Relaxed structures: Pm-3m SrMg(110) on P-3m1 Ta2C(01-11)

5 cells of SrMg(110) on 7 of Ta2C(01-11), with [1-10] along [1-213]; the film is strained by +0.2% and −1.4% in the plane and −0.1% along its normal. The learned potential PET-MAD placed the film on the substrate, for up to three pairs of terminations. DFT then relaxed up to 6 Å on each side of the interface, with the rest of the substrate held and the rest of the film rigid, and the same atoms of each slab alone.

The interface (35 C, 20 Mg, 20 Sr and 70 Ta atoms), relaxed in r2SCAN+rVV10:
145
Lattice="-1.5513 5.6192 0 -20.167 -5.6192 0 0 0 34.56" pbc="T T F"
Ta -20.165 -4.558 6.747
Ta -17.062 -4.558 6.747
C -20.166 -0.392 6.705
C -17.064 -0.392 6.705
C -13.961 -0.392 6.705
C -10.858 -0.392 6.705
C -7.756 -0.392 6.705
C -4.653 -0.392 6.705
C -1.55 -0.392 6.705
Ta -15.511 1.061 6.747
Ta -12.408 1.061 6.747
Ta -9.306 1.061 6.747
Ta -6.203 1.061 6.747
Ta -3.1 1.061 6.747
Ta -18.616 -1.879 7.006
Ta -15.514 -1.879 7.006
Ta -12.411 -1.879 7.006
Ta -9.308 -1.879 7.006
Ta -7.757 3.74 7.006
Ta -4.654 3.74 7.006
Ta -1.552 3.74 7.006
Ta -20.167 -0.236 9.008
Ta -17.064 -0.236 9.008
Ta -13.962 -0.236 9.008
Ta -10.859 -0.236 9.008
Ta -7.756 -0.236 9.008
Ta -4.654 -0.236 9.008
Ta -1.551 -0.236 9.008
C -18.616 -1.758 9.126
C -15.513 -1.758 9.126
C -12.411 -1.758 9.126
C -9.308 -1.758 9.126
C -7.757 3.861 9.126
C -4.654 3.861 9.126
C -1.551 3.861 9.126
Ta -20.169 -3.29 9.304
Ta -17.066 -3.29 9.304
Ta -13.963 -3.29 9.304
Ta -12.412 2.329 9.304
Ta -9.309 2.329 9.304
Ta -6.207 2.329 9.304
Ta -3.104 2.329 9.304
Ta -18.616 -1.522 11.309
Ta -15.513 -1.521 11.309
Ta -12.411 -1.522 11.309
Ta -9.308 -1.522 11.309
Ta -6.205 -1.522 11.309
Ta -4.654 4.098 11.309
Ta -1.551 4.098 11.309
C -20.167 -3.05 11.497
C -17.064 -3.05 11.497
C -13.962 -3.05 11.497
C -12.411 2.57 11.497
C -9.308 2.57 11.497
C -6.205 2.57 11.497
C -3.103 2.57 11.497
Ta -18.616 -4.578 11.685
Ta -17.064 1.042 11.685
Ta -13.962 1.042 11.685
Ta -10.859 1.042 11.685
Ta -7.757 1.042 11.685
Ta -4.654 1.042 11.685
Ta -1.551 1.042 11.685
Ta -20.173 -2.789 13.668
Ta -17.071 -2.79 13.677
Ta -13.961 -2.802 13.685
Ta -10.856 -2.817 13.683
Ta -9.307 2.801 13.695
Ta -6.215 2.809 13.676
Ta -3.11 2.826 13.666
C -4.656 1.262 13.837
C -1.563 1.273 13.833
C -18.63 -4.335 13.861
C -17.08 1.281 13.864
C -13.963 1.268 13.884
C -10.856 1.254 13.876
C -7.75 1.256 13.874
Ta -12.412 -0.257 14.016
Ta -9.296 -0.269 14.022
Ta -6.197 -0.275 14.011
Ta -3.112 -0.267 13.994
Ta -18.641 -0.244 14.001
Ta -15.527 -0.233 14.012
Ta -1.566 5.372 14.002
Ta -4.642 1.44 15.935
Ta -1.591 1.452 15.935
Ta -18.649 -4.168 16
Ta -15.558 -4.17 16.004
Ta -10.824 1.366 16.023
Ta -7.723 1.383 16.025
Ta -13.94 1.417 16.053
C -18.668 -0.059 16.228
Ta -20.23 -1.563 16.303
Ta -17.119 -1.551 16.31
Ta -14.03 -1.582 16.272
Ta -10.859 -1.611 16.294
Ta -7.718 -1.621 16.336
C -15.554 -0.053 16.257
C -12.426 -0.134 16.306
C -9.275 -0.133 16.291
C -6.166 -0.098 16.289
C -3.115 -0.051 16.296
Ta -6.167 4.016 16.348
Ta -3.102 4.077 16.315
C -1.591 5.592 16.285
Mg -18.864 -0.154 18.476
Mg -15.635 0.642 18.495
Mg -11.956 2.119 18.662
Mg -7.665 2.951 18.769
Sr -5.071 0.585 18.921
Sr -0.507 1.607 18.911
Sr -9.131 -0.192 19.023
Mg -4.002 3.727 19.026
Sr -12.871 -1.337 19.148
Sr -16.696 -2.649 19.286
Mg -2.895 1.301 21.727
Sr -1.581 4.607 21.83
Sr -17.69 0.166 21.937
Mg -6.998 0.245 21.892
Sr -13.732 1.357 21.883
Sr -9.772 2.498 21.872
Mg -18.952 -3.26 22.022
Mg -10.949 -0.879 22.016
Sr -5.749 3.549 21.999
Mg -14.884 -2.007 22.125
Sr -16.98 -2.626 24.859
Sr -12.946 -1.502 24.859
Sr -8.913 -0.379 24.859
Sr -4.88 0.745 24.859
Sr -0.846 1.869 24.859
Mg -19.77 -0.378 24.985
Mg -15.736 0.746 24.985
Mg -11.703 1.869 24.985
Mg -7.669 2.993 24.985
Mg -3.636 4.117 24.985
Mg -18.994 -3.193 27.637
Mg -14.961 -2.07 27.637
Mg -10.928 -0.946 27.637
Mg -6.894 0.178 27.637
Mg -2.861 1.302 27.637
Sr -17.753 0.177 27.888
Sr -13.72 1.3 27.888
Sr -9.687 2.424 27.888
Sr -5.653 3.548 27.888
Sr -1.62 4.672 27.888

The strained slab of Pm-3m SrMg(110) alone (20 Mg and 20 Sr atoms), relaxed in r2SCAN+rVV10:
40
Lattice="-1.5513 5.6192 0 -20.167 -5.6192 0 0 0 22.4" pbc="T T F"
Sr -16.979 -2.612 6.654
Sr -12.945 -1.488 6.653
Sr -8.912 -0.365 6.653
Sr -4.88 0.759 6.654
Sr -0.846 1.883 6.652
Mg -19.771 -0.365 7.025
Mg -15.737 0.759 7.024
Mg -11.704 1.883 7.023
Mg -7.671 3.006 7.024
Mg -3.639 4.13 7.025
Mg -18.997 -3.17 9.516
Mg -14.963 -2.046 9.517
Mg -10.93 -0.922 9.517
Mg -6.897 0.202 9.517
Mg -2.864 1.325 9.516
Sr -17.754 0.202 9.781
Sr -13.722 1.326 9.78
Sr -9.689 2.45 9.78
Sr -5.657 3.573 9.781
Sr -1.622 4.697 9.78
Sr -16.983 -2.607 12.66
Sr -12.95 -1.483 12.66
Sr -8.917 -0.359 12.66
Sr -4.883 0.764 12.66
Sr -0.85 1.888 12.66
Mg -19.773 -0.359 12.787
Mg -15.74 0.765 12.787
Mg -11.706 1.889 12.787
Mg -7.673 3.013 12.787
Mg -3.64 4.136 12.787
Mg -18.998 -3.174 15.438
Mg -14.964 -2.05 15.438
Mg -10.931 -0.927 15.438
Mg -6.898 0.197 15.438
Mg -2.864 1.321 15.438
Sr -17.757 0.196 15.689
Sr -13.724 1.32 15.689
Sr -9.69 2.443 15.689
Sr -5.657 3.567 15.689
Sr -1.623 4.691 15.689
